Relaxed structures: I-4 ZnGa2Se4(100) on Pmc21 AlInN2(100) [wurtzite (11-20)]

1 cell of ZnGa2Se4(100) on 2 of AlInN2(100), with [010] along [010]; the film is strained by +4.2% and −1.3% in the plane and −0.9% along its normal. The learned potential PET-MAD placed the film on the substrate, for up to three pairs of terminations. DFT then relaxed up to 6 Å on each side of the interface, with the rest of the substrate held and the rest of the film rigid, and the same atoms of each slab alone.

The interface (24 Al, 14 Ga, 24 In, 48 N, 28 Se and 7 Zn atoms), relaxed in r2SCAN+rVV10:
145
Lattice="0 5.7621 0 -10.7364 0 0 0 0 53.76" pbc="T T F"
N -8.913 2.096 6.977
N -3.545 2.096 6.977
N -6.229 3.668 6.976
N -0.86 3.668 6.976
Al -10.662 2.176 7.291
Al -5.294 2.176 7.291
Al -7.977 3.588 7.291
Al -2.609 3.588 7.291
In -8.078 0.976 8.562
In -2.71 0.976 8.562
In -5.394 4.79 8.562
In -0.026 4.79 8.562
N -5.904 1.093 8.684
N -0.536 1.093 8.684
N -8.587 4.671 8.684
N -3.219 4.671 8.684
Al -10.721 1.969 10.32
Al -5.353 1.969 10.32
N -8.835 2.084 10.272
N -3.467 2.084 10.272
N -6.149 3.679 10.271
N -0.781 3.679 10.271
Al -8.036 3.794 10.32
Al -2.668 3.794 10.32
In -8.048 1.014 11.933
In -2.68 1.014 11.933
N -5.867 1.093 11.933
N -0.499 1.093 11.933
In -10.732 4.748 11.933
N -8.551 4.669 11.933
In -5.364 4.748 11.933
N -3.183 4.669 11.933
Al -10.725 1.957 13.577
Al -5.357 1.957 13.577
N -8.849 2.109 13.577
N -3.481 2.109 13.577
N -6.165 3.653 13.577
N -0.796 3.653 13.577
Al -8.041 3.805 13.577
Al -2.673 3.805 13.577
In -8.048 1.014 15.221
In -2.68 1.014 15.221
N -5.867 1.093 15.221
N -0.499 1.093 15.221
In -10.732 4.748 15.221
N -8.551 4.669 15.221
In -5.364 4.748 15.221
N -3.183 4.669 15.221
Al -10.725 1.957 16.865
Al -5.357 1.957 16.865
N -8.849 2.109 16.865
N -3.481 2.109 16.865
N -6.165 3.653 16.865
N -0.796 3.653 16.865
Al -8.041 3.805 16.865
Al -2.673 3.805 16.865
In -8.048 1.014 18.509
In -2.68 1.014 18.509
N -5.867 1.093 18.509
N -0.499 1.093 18.509
In -10.732 4.748 18.509
N -8.551 4.669 18.509
In -5.364 4.748 18.509
N -3.183 4.669 18.509
Al -10.725 1.957 20.153
Al -5.357 1.957 20.153
N -8.849 2.109 20.153
N -3.481 2.109 20.153
N -6.165 3.653 20.153
N -0.796 3.653 20.153
Al -8.041 3.805 20.153
Al -2.673 3.805 20.153
In -8.061 1.01 21.805
In -2.687 1.018 21.801
N -5.873 1.092 21.782
N -0.509 1.091 21.774
N -8.562 4.667 21.773
In -5.373 4.748 21.796
N -3.19 4.671 21.781
In -0.009 4.744 21.818
Al -0.012 1.942 23.442
Al -8.069 3.813 23.442
Al -2.693 3.822 23.45
Al -5.379 1.941 23.457
N -8.87 2.112 23.47
N -3.499 2.123 23.476
N -6.185 3.637 23.46
N -0.818 3.645 23.483
In -2.623 0.947 25
In -7.992 0.964 25.027
N -0.554 1.018 24.973
N -5.914 1.074 25.031
N -8.582 4.702 24.991
N -3.277 4.723 25.003
In -5.353 4.833 24.987
In -10.669 4.758 25.084
Se -1.551 3.697 27.141
Se -9.554 0.892 27.377
Ga 0 2.597 28.554
Zn -2.144 5.086 28.95
Ga -8.351 5.707 29.126
Se -6.415 1.056 29.979
Se -3.991 3.85 30.036
Se -1.141 1.094 30.193
Se -9.309 3.839 30.174
Zn -7.803 2.448 31.515
Ga -2.634 2.442 31.498
Ga -5.209 5.343 31.48
Se -9.326 0.959 32.779
Se -1.156 3.916 32.751
Se -4.012 1.083 32.94
Se -6.464 3.901 32.952
Ga -10.604 2.465 34.204
Ga -7.938 5.347 34.212
Zn -2.537 5.338 34.218
Se -6.499 1.054 35.493
Se -3.987 3.829 35.526
Se -9.342 3.959 35.628
Se -1.131 1.006 35.663
Ga -5.236 5.346 36.944
Zn -7.905 2.457 36.957
Ga -2.57 2.466 36.952
Se -1.13 3.935 38.233
Se -9.356 0.948 38.265
Se -3.974 1.078 38.368
Se -6.499 3.887 38.402
Ga -10.604 2.465 39.683
Ga -7.938 5.347 39.692
Zn -2.537 5.338 39.697
Se -6.499 1.054 40.973
Se -3.987 3.829 41.005
Se -1.15 1.012 41.142
Se -9.334 3.962 41.112
Zn -7.857 2.463 42.424
Ga -2.595 2.479 42.446
Ga -5.221 5.362 42.421
Se -9.362 1.079 43.77
Se -1.11 3.841 43.756
Se -3.988 1.082 43.877
Se -6.473 3.902 43.914
Ga -8.381 5.01 44.846
Zn -2.094 5.688 44.925
Ga -10.681 2.433 45.446
Se -9.22 3.884 46.662
Se -1.286 1.077 46.763

The strained slab of I-4 ZnGa2Se4(100) alone (14 Ga, 28 Se and 7 Zn atoms), relaxed in r2SCAN+rVV10:
49
Lattice="0 5.7621 0 -10.7364 0 0 0 0 33.6" pbc="T T F"
Se -1.258 3.853 6.997
Se -9.209 1.044 7.109
Ga -10.66 2.5 8.311
Zn -2.052 5.007 8.844
Ga -8.377 5.686 8.93
Se -6.455 1.027 9.834
Se -3.964 3.844 9.873
Se -1.082 1.096 10.011
Se -9.329 3.841 9.991
Ga -2.587 2.44 11.315
Zn -7.809 2.477 11.349
Ga -5.2 5.332 11.318
Se -9.31 0.967 12.625
Se -1.137 3.92 12.596
Se -3.977 1.081 12.751
Se -6.45 3.895 12.799
Ga -10.587 2.47 14.046
Zn -2.52 5.343 14.059
Ga -7.921 5.353 14.054
Se -6.481 1.06 15.335
Se -3.97 3.834 15.368
Se -1.113 1.012 15.505
Se -9.324 3.964 15.47
Zn -7.888 2.462 16.799
Ga -2.553 2.472 16.794
Ga -5.219 5.351 16.786
Se -9.338 0.953 18.108
Se -1.113 3.941 18.075
Se -3.956 1.083 18.21
Se -6.481 3.893 18.244
Ga -10.587 2.47 19.526
Zn -2.52 5.343 19.539
Ga -7.921 5.353 19.534
Se -6.481 1.06 20.815
Se -3.97 3.834 20.848
Se -1.133 1.018 20.985
Se -9.316 3.968 20.954
Zn -7.839 2.468 22.267
Ga -2.577 2.484 22.288
Ga -5.203 5.367 22.263
Se -9.345 1.085 23.613
Se -1.093 3.846 23.598
Se -3.971 1.087 23.719
Se -6.455 3.908 23.756
Ga -8.364 5.015 24.688
Zn -2.076 5.694 24.767
Ga -10.663 2.438 25.288
Se -9.202 3.89 26.504
Se -1.268 1.082 26.605

The interface (24 Al, 14 Ga, 24 In, 48 N, 28 Se and 7 Zn atoms), relaxed in r2SCAN+rVV10:
145
Lattice="0 5.7621 0 -10.7364 0 0 0 0 53.76" pbc="T T F"
N -5.925 1.071 7.319
N -0.557 1.071 7.319
N -8.611 4.695 7.321
N -3.243 4.695 7.321
In -7.981 0.914 7.361
In -2.613 0.914 7.361
In -10.666 4.851 7.358
In -5.298 4.851 7.358
Al -5.379 1.951 8.88
Al -0.011 1.951 8.88
N -8.867 2.113 8.864
N -3.499 2.113 8.864
N -6.182 3.653 8.864
N -0.814 3.653 8.864
Al -8.063 3.813 8.88
Al -2.695 3.813 8.88
In -8.062 1.01 10.543
In -2.693 1.01 10.543
N -5.878 1.095 10.547
N -0.51 1.095 10.547
N -8.561 4.669 10.548
N -3.193 4.669 10.548
In -5.377 4.753 10.544
In -0.009 4.753 10.544
Al -10.725 1.957 12.179
Al -5.357 1.957 12.179
N -8.849 2.109 12.179
N -3.481 2.109 12.179
N -6.165 3.653 12.179
N -0.796 3.653 12.179
Al -8.041 3.805 12.179
Al -2.673 3.805 12.179
In -8.048 1.014 13.823
In -2.68 1.014 13.823
N -5.867 1.093 13.823
N -0.499 1.093 13.823
In -10.732 4.748 13.823
N -8.551 4.669 13.823
In -5.364 4.748 13.823
N -3.183 4.669 13.823
Al -10.725 1.957 15.467
Al -5.357 1.957 15.467
N -8.849 2.109 15.467
N -3.481 2.109 15.467
N -6.165 3.653 15.467
N -0.796 3.653 15.467
Al -8.041 3.805 15.467
Al -2.673 3.805 15.467
In -8.048 1.014 17.111
In -2.68 1.014 17.111
N -5.867 1.093 17.111
N -0.499 1.093 17.111
In -10.732 4.748 17.111
N -8.551 4.669 17.111
In -5.364 4.748 17.111
N -3.183 4.669 17.111
Al -10.725 1.957 18.756
Al -5.357 1.957 18.756
N -8.849 2.109 18.756
N -3.481 2.109 18.756
N -6.165 3.653 18.756
N -0.796 3.653 18.756
Al -8.041 3.805 18.756
Al -2.673 3.805 18.756
In -8.048 1.014 20.399
In -2.68 1.014 20.399
N -5.867 1.093 20.399
N -0.499 1.093 20.399
In -10.732 4.748 20.399
N -8.551 4.669 20.399
In -5.364 4.748 20.399
N -3.183 4.669 20.399
Al -10.725 1.958 22.017
Al -5.352 1.973 22.031
Al -8.04 3.794 22.01
Al -2.67 3.789 22.021
N -8.839 2.087 22.067
N -3.464 2.082 22.067
N -6.156 3.681 22.067
N -0.781 3.665 22.066
N -0.539 1.067 23.647
N -8.602 4.676 23.637
N -3.204 4.654 23.639
N -5.883 1.113 23.651
In -8.047 0.976 23.758
In -2.733 0.984 23.792
In -5.375 4.785 23.778
In -0.047 4.758 23.79
Al -10.649 2.135 25.031
Al -7.962 3.616 25.018
Al -2.674 3.628 25.128
Al -5.356 2.092 25.207
N -8.895 2.116 25.364
N -3.549 2.067 25.424
N -0.874 3.595 25.386
N -6.216 3.703 25.386
Se -6.59 0.913 27.042
Se -2.88 5.109 27.132
Ga -4.792 0.123 28.286
Zn -7.012 2.724 28.491
Ga -2.271 3.257 28.451
Se -0.479 4.397 29.606
Se -8.837 1.482 29.669
Se -3.458 1.665 29.768
Se -5.903 4.352 29.863
Zn -1.933 0.114 31.025
Ga -7.443 0.051 31.066
Ga -10.041 2.952 31.134
Se -5.968 1.52 32.337
Se -3.395 4.368 32.37
Se -8.809 4.474 32.543
Se -0.579 1.489 32.554
Ga -4.679 0.088 33.797
Zn -7.348 2.961 33.811
Ga -2.013 2.97 33.806
Se -8.799 1.452 35.119
Se -0.573 4.44 35.086
Se -3.416 1.582 35.222
Se -5.941 4.392 35.256
Ga -7.381 0.089 36.546
Ga -10.047 2.969 36.537
Zn -1.98 0.08 36.551
Se -5.941 1.559 37.827
Se -3.43 4.333 37.859
Se -0.573 1.51 37.996
Se -8.785 4.463 37.962
Ga -4.679 0.088 39.277
Zn -7.348 2.961 39.291
Ga -2.013 2.97 39.286
Se -8.799 1.452 40.599
Se -0.573 4.44 40.566
Se -3.408 1.586 40.706
Se -5.961 4.398 40.736
Ga -7.406 0.102 42.04
Zn -1.931 0.086 42.018
Ga -10.032 2.985 42.015
Se -5.921 1.464 43.35
Se -3.437 4.465 43.364
Se -0.547 1.526 43.508
Se -8.799 4.467 43.47
Ga -2.456 2.633 44.44
Zn -6.905 3.311 44.519
Ga -4.755 0.056 45.04
Se -3.294 1.507 46.256
Se -6.097 4.462 46.357
